Relaxed point defects in Te6Ge2Ba3 (R-3c)

Each is one defect in a periodic cell, named by the atoms that it adds and removes. Nearby atoms may have rearranged, and its site needn't be the most stable one. Unless it was free, the lattice is the bulk crystal's, which may come from another functional.

One interstitial H atom (Ba18Ge12HTe36, charge +1), relaxed in HSE06:
67
Lattice="6.6468 -11.5126 0 -6.6468 -11.5126 0 0 0 -17.4036" pbc="T T T"
H -4.081 -12.058 -16.909
Te 2.397 -15.749 -16.404
Te -1.593 -17.306 -16.319
Te -0.94 -13 -16.343
Ge 6.469 -11.539 -16.182
Ba 1.464 -19.1 -15.959
Ba 2.52 -12.179 -15.965
Ba -4.101 -14.907 -15.868
Ge -0.046 -15.34 -15.707
Te 5.01 -9.576 -15.519
Te -0.888 -2.382 -15.512
Te -4.287 -11.207 -15.441
Te 1.636 -9.579 -13.454
Te -2.486 -8.175 -13.46
Te 0.796 -5.374 -13.45
Ge -0.004 -15.358 -13.27
Ba -2.597 -18.507 -12.953
Ba -1.357 -11.553 -12.967
Ba -2.618 -4.546 -13.029
Ge -0.023 -7.731 -12.805
Te 1.629 -13.471 -12.653
Te 0.844 -17.703 -12.643
Te -2.448 -14.911 -12.603
Te -0.831 -20.679 -10.56
Te 5.017 -13.406 -10.56
Te -4.225 -11.98 -10.62
Ge -0.022 -7.684 -10.365
Ba 2.609 -10.818 -10.118
Ba -4.05 -8.382 -10.121
Ba 1.406 -3.841 -10.132
Ge 6.638 -11.519 -9.92
Te -0.829 -10.032 -9.707
Te 2.416 -7.219 -9.704
Te -1.644 -5.794 -9.744
Te 1.658 -17.239 -7.651
Te -2.415 -15.829 -7.689
Te 0.844 -13.012 -7.695
Ge -6.621 -11.513 -7.481
Ba -2.588 -12.229 -7.297
Ba -1.392 -19.195 -7.247
Ba 4.063 -14.647 -7.247
Ge 0.025 -15.357 -7.031
Te 4.23 -11.05 -6.822
Te -4.993 -9.638 -6.826
Te 0.849 -2.349 -6.831
Te -1.586 -9.515 -4.83
Te 2.479 -8.099 -4.781
Te -0.809 -5.296 -4.753
Ge 0.029 -15.328 -4.592
Ba 2.626 -18.455 -4.361
Ba -4.006 -16.04 -4.394
Ba 1.463 -11.484 -4.431
Ge 0.034 -7.644 -4.14
Te -1.609 -13.44 -3.976
Te -0.802 -17.672 -3.927
Te 2.465 -14.851 -3.915
Te 4.265 -11.955 -1.876
Te 0.936 -20.679 -1.793
Te -4.913 -13.358 -1.721
Ge 0.045 -7.661 -1.702
Ba -2.438 -10.781 -1.621
Ba 4.109 -8.325 -1.495
Ba -1.419 -3.842 -1.46
Ge -6.601 -11.494 -1.213
Te 0.933 -10.002 -1.087
Te 1.646 -5.753 -1.072
Te -2.4 -7.236 -1.013

One interstitial H atom (Ba18Ge12HTe36, atomic moments summing to 0.6 μB), relaxed in HSE06:
67
Lattice="6.6468 -11.5126 0 -6.6468 -11.5126 0 0 0 -17.4036" pbc="T T T"
H -4.101 -12.057 -16.778
Te -1.624 -17.288 -16.362
Te 2.44 -15.778 -16.408
Te -0.915 -13.009 -16.35
Ba 1.397 -19.116 -16.011
Ba 2.583 -12.191 -15.99
Ba -4.108 -14.836 -15.885
Ge 6.573 -11.471 -15.91
Ge -0.023 -15.356 -15.784
Te 4.922 -9.479 -15.588
Te -3.884 -10.936 -15.514
Te -0.931 -2.421 -15.531
Te 1.601 -9.615 -13.436
Te -2.503 -8.157 -13.435
Te 0.833 -5.405 -13.448
Ge 0.002 -15.378 -13.338
Ba -2.588 -4.539 -13.095
Ba -1.361 -11.579 -13.022
Ba 4.053 -7.04 -13.046
Ge -0.029 -7.744 -12.804
Te 0.843 -17.719 -12.672
Te 1.634 -13.501 -12.664
Te -2.444 -14.936 -12.636
Te -0.845 -20.693 -10.562
Te 5.03 -13.421 -10.558
Te -4.213 -11.975 -10.6
Ge -0.022 -7.69 -10.365
Ba 1.436 -3.856 -10.157
Ba 2.589 -10.847 -10.139
Ba -4.061 -8.364 -10.144
Ge -0.004 -0.014 -9.92
Te -1.629 -5.784 -9.752
Te -0.847 -10.034 -9.707
Te 2.427 -7.248 -9.724
Te -2.434 -15.803 -7.673
Te 0.856 -13.014 -7.681
Te 1.632 -17.253 -7.642
Ge -6.632 -11.517 -7.482
Ba -1.427 -19.191 -7.253
Ba -2.582 -12.206 -7.279
Ba 4.065 -14.672 -7.249
Ge 0.014 -15.354 -7.029
Te 4.213 -11.069 -6.836
Te -5.018 -9.627 -6.837
Te 0.856 -2.348 -6.84
Te -1.591 -9.529 -4.817
Te 2.467 -8.089 -4.802
Te -0.825 -5.301 -4.761
Ge 0.018 -15.332 -4.592
Ba 1.478 -11.487 -4.383
Ba 2.602 -18.487 -4.326
Ba -4.035 -16.002 -4.338
Ge 0.023 -7.647 -4.144
Te -1.599 -13.429 -3.974
Te -0.83 -17.672 -3.939
Te 2.461 -14.88 -3.935
Te 4.261 -11.958 -1.854
Te 0.9 -20.707 -1.808
Te -4.973 -13.369 -1.707
Ge 0.033 -7.667 -1.707
Ba -2.49 -10.79 -1.563
Ba 4.104 -8.354 -1.506
Ba -1.409 -3.822 -1.445
Te 0.912 -10.005 -1.094
Te 1.64 -5.771 -1.07
Ge -6.63 -11.496 -0.999
Te -2.407 -7.222 -1.036

One interstitial H atom (Ba18Ge12HTe36, charge -1), loosely relaxed in HSE06:
67
Lattice="6.6468 -11.5126 0 -6.6468 -11.5126 0 0 0 -17.4036" pbc="T T T"
Te -1.625 -17.246 -16.393
Te 2.431 -15.855 -16.434
Te -0.828 -13.014 -16.41
Ba 1.411 -19.228 -15.985
Ba -4.071 -14.644 -15.987
Ba 2.626 -12.224 -16.029
Ge 0.001 -15.362 -15.782
Te -4.027 -11.07 -15.628
Te 4.936 -9.481 -15.645
Te -0.926 -2.488 -15.648
Ge -0.001 -0.002 -15.517
H 6.625 -11.491 -13.945
Te 1.589 -9.59 -13.451
Te -2.444 -8.083 -13.471
Te 0.886 -5.358 -13.453
Ge 0.012 -15.351 -13.34
Ba -1.465 -11.503 -13.156
Ba -2.557 -4.507 -13.159
Ba -2.585 -18.543 -13.126
Ge 0.003 -7.682 -12.804
Te 0.842 -17.695 -12.665
Te -2.428 -14.896 -12.653
Te 1.635 -13.462 -12.685
Te -0.847 -20.689 -10.598
Te 5.039 -13.411 -10.582
Te -4.204 -11.956 -10.604
Ge 0.002 -7.672 -10.37
Ba 2.569 -10.847 -10.181
Ba -4.054 -8.331 -10.189
Ba 1.47 -3.848 -10.178
Ge -0.001 -0.002 -9.94
Te -0.864 -10.015 -9.752
Te -1.605 -5.759 -9.759
Te 2.459 -7.252 -9.734
Te 1.622 -17.256 -7.658
Te -2.445 -15.783 -7.689
Te 0.86 -13.008 -7.675
Ge -6.643 -11.509 -7.503
Ba -1.464 -19.182 -7.275
Ba 4.063 -14.684 -7.261
Ba -2.574 -12.182 -7.284
Ge 0.007 -15.353 -7.043
Te 4.203 -11.07 -6.85
Te -5.029 -9.611 -6.876
Te 0.853 -2.341 -6.865
Te -1.627 -9.562 -4.805
Te 2.436 -8.121 -4.848
Te -0.848 -5.336 -4.82
Ge -0.003 -15.345 -4.608
Ba 2.563 -18.525 -4.289
Ba 1.473 -11.511 -4.307
Ba 2.58 -4.489 -4.338
Ge -0.002 -7.676 -4.162
Te -0.867 -17.684 -3.974
Te 2.447 -14.919 -3.959
Te -1.611 -13.441 -3.982
Te 0.844 -20.706 -1.784
Te -5.04 -13.383 -1.772
Te 4.239 -11.956 -1.809
Ge 0.005 -7.668 -1.723
Ba -2.637 -10.823 -1.485
Ba 4.09 -8.398 -1.522
Ba -1.403 -3.789 -1.511
Te 0.83 -10.011 -1.077
Te 1.634 -5.79 -1.093
Te -2.422 -7.194 -1.043
Ge -6.642 -11.51 -0.794
